Relaxed surfaces of Nb5Ga2Sb (I4/mcm)

Miller indices refer to the conventional cell with roughly a = 6.8 Å, c = 12.3 Å. A slab's termination, or an adsorbate's site, needn't be the most stable one. Unless it was free, the lattice is the bulk crystal's, which may come from another functional.

A (100) slab with O added as an adsorbate (12 Ga, 30 Nb, 1 O and 6 Sb atoms), relaxed in r2SCAN with the first 32 atoms held:
49
Lattice="6.8012 0 0 0 12.215 0 0 0 23.8014" pbc="T T F"
Ga 4.259 0 6.188
Ga 2.543 6.107 6.188
Nb 2.519 2.064 6.456
Nb 4.282 4.044 6.456
Nb 4.282 8.171 6.456
Nb 2.519 10.151 6.456
Sb 0 3.054 7.045
Sb 0 9.161 7.045
Nb 0.015 0 7.272
Nb 6.787 6.107 7.272
Ga 2.51 0 8.152
Ga 4.292 6.107 8.152
Nb 4.538 1.776 8.381
Nb 2.263 4.332 8.381
Nb 2.263 7.883 8.381
Nb 4.538 10.439 8.381
Nb 1.071 1.825 9.491
Nb 5.73 4.282 9.491
Nb 5.73 7.933 9.491
Nb 1.071 10.39 9.491
Ga 5.915 0 9.785
Ga 0.886 6.107 9.785
Nb 3.401 0 10.651
Sb 3.401 3.054 10.651
Nb 3.401 6.107 10.651
Sb 3.401 9.161 10.651
Ga 0.886 0 11.516
Ga 5.915 6.107 11.516
Nb 5.73 1.825 11.811
Nb 1.071 4.282 11.811
Nb 1.071 7.933 11.811
Nb 5.73 10.39 11.811
Nb 2.273 1.768 12.944
Nb 4.528 4.34 12.944
Nb 4.54 7.89 12.9
Nb 2.262 10.432 12.9
Ga 2.499 6.117 13.152
Ga 4.302 12.206 13.152
Nb 6.798 6.148 14.033
Nb 0.003 12.174 14.033
Sb 0 9.161 14.231
Sb 0 3.054 14.274
Nb 2.509 8.182 14.854
Nb 4.292 10.14 14.854
Nb 4.294 2 14.966
Nb 2.506 4.108 14.966
Ga 4.28 6.19 15.073
Ga 2.521 12.132 15.072
O 3.399 3.053 16.305

A (100) slab (12 Ga, 30 Nb and 6 Sb atoms), relaxed in r2SCAN with the first 32 atoms held:
48
Lattice="6.8012 0 0 0 12.215 0 0 0 23.8014" pbc="T T F"
Ga 4.259 0 6.188
Ga 2.543 6.107 6.188
Nb 2.519 2.064 6.456
Nb 4.282 4.044 6.456
Nb 4.282 8.171 6.456
Nb 2.519 10.151 6.456
Sb 0 3.054 7.045
Sb 0 9.161 7.045
Nb 0.015 0 7.272
Nb 6.787 6.107 7.272
Ga 2.51 0 8.152
Ga 4.292 6.107 8.152
Nb 4.538 1.776 8.381
Nb 2.263 4.332 8.381
Nb 2.263 7.883 8.381
Nb 4.538 10.439 8.381
Nb 1.071 1.825 9.491
Nb 5.73 4.282 9.491
Nb 5.73 7.933 9.491
Nb 1.071 10.39 9.491
Ga 5.915 0 9.785
Ga 0.886 6.107 9.785
Nb 3.401 0 10.651
Sb 3.401 3.054 10.651
Nb 3.401 6.107 10.651
Sb 3.401 9.161 10.651
Ga 0.886 0 11.516
Ga 5.915 6.107 11.516
Nb 5.73 1.825 11.811
Nb 1.071 4.282 11.811
Nb 1.071 7.933 11.811
Nb 5.73 10.39 11.811
Nb 2.263 1.776 12.921
Nb 4.538 4.332 12.921
Nb 4.538 7.883 12.921
Nb 2.263 10.439 12.92
Ga 4.291 0 13.148
Ga 2.51 6.108 13.147
Nb 6.783 0 14.029
Nb 0.018 6.107 14.029
Sb 0 3.054 14.259
Sb 0 9.161 14.258
Nb 4.281 2.066 14.843
Nb 2.519 4.042 14.843
Nb 2.52 8.173 14.844
Nb 4.281 10.15 14.844
Ga 2.543 0 15.112
Ga 4.258 6.108 15.112

A (100) slab (12 Ga, 30 Nb and 6 Sb atoms), relaxed in HSE06+D4 with the first 32 atoms held:
48
Lattice="6.8012 0 0 0 12.215 0 0 0 23.8014" pbc="T T F"
Ga 4.259 0 6.188
Ga 2.543 6.107 6.188
Nb 2.519 2.064 6.456
Nb 4.282 4.044 6.456
Nb 4.282 8.171 6.456
Nb 2.519 10.151 6.456
Sb 0 3.054 7.045
Sb 0 9.161 7.045
Nb 0.015 0 7.272
Nb 6.787 6.107 7.272
Ga 2.51 0 8.152
Ga 4.292 6.107 8.152
Nb 4.538 1.776 8.381
Nb 2.263 4.332 8.381
Nb 2.263 7.883 8.381
Nb 4.538 10.439 8.381
Nb 1.071 1.825 9.491
Nb 5.73 4.282 9.491
Nb 5.73 7.933 9.491
Nb 1.071 10.39 9.491
Ga 5.915 0 9.785
Ga 0.886 6.107 9.785
Nb 3.401 0 10.651
Sb 3.401 3.054 10.651
Nb 3.401 6.107 10.651
Sb 3.401 9.161 10.651
Ga 0.886 0 11.516
Ga 5.915 6.107 11.516
Nb 5.73 1.825 11.811
Nb 1.071 4.282 11.811
Nb 1.071 7.933 11.811
Nb 5.73 10.39 11.811
Nb 2.269 1.78 12.893
Nb 4.532 4.328 12.893
Nb 4.532 7.887 12.893
Nb 2.269 10.435 12.893
Ga 4.287 0 13.118
Ga 2.515 6.107 13.118
Nb 6.765 0 13.995
Nb 0.036 6.107 13.995
Sb 0 3.054 14.2
Sb 0 9.161 14.2
Nb 4.29 2.075 14.795
Nb 2.511 4.033 14.795
Nb 2.511 8.182 14.795
Nb 4.29 10.14 14.795
Ga 2.547 0 15.071
Ga 4.255 6.107 15.071

A (100) slab with O added as an adsorbate (12 Ga, 30 Nb, 1 O and 6 Sb atoms), relaxed in HSE06+D4 with the first 32 atoms held:
49
Lattice="6.8012 0 0 0 12.215 0 0 0 23.8014" pbc="T T F"
Ga 4.259 0 6.188
Ga 2.543 6.107 6.188
Nb 2.519 2.064 6.456
Nb 4.282 4.044 6.456
Nb 4.282 8.171 6.456
Nb 2.519 10.151 6.456
Sb 0 3.054 7.045
Sb 0 9.161 7.045
Nb 0.015 0 7.272
Nb 6.787 6.107 7.272
Ga 2.51 0 8.152
Ga 4.292 6.107 8.152
Nb 4.538 1.776 8.381
Nb 2.263 4.332 8.381
Nb 2.263 7.883 8.381
Nb 4.538 10.439 8.381
Nb 1.071 1.825 9.491
Nb 5.73 4.282 9.491
Nb 5.73 7.933 9.491
Nb 1.071 10.39 9.491
Ga 5.915 0 9.785
Ga 0.886 6.107 9.785
Nb 3.401 0 10.651
Sb 3.401 3.054 10.651
Nb 3.401 6.107 10.651
Sb 3.401 9.161 10.651
Ga 0.886 0 11.516
Ga 5.915 6.107 11.516
Nb 5.73 1.825 11.811
Nb 1.071 4.282 11.811
Nb 1.071 7.933 11.811
Nb 5.73 10.39 11.811
Nb 2.283 1.772 12.918
Nb 4.518 4.335 12.918
Nb 4.538 7.895 12.868
Nb 2.263 10.427 12.868
Ga 2.501 6.121 13.118
Ga 4.3 12.201 13.118
Nb 0.013 6.155 14.002
Nb 6.789 12.168 14.002
Sb 0 3.054 14.218
Sb 0 9.161 14.172
Nb 2.505 8.196 14.798
Nb 4.297 10.127 14.798
Nb 4.301 2.002 14.905
Nb 2.5 4.106 14.905
Ga 4.277 6.2 15.033
Ga 2.524 12.123 15.033
O 3.401 3.054 16.215
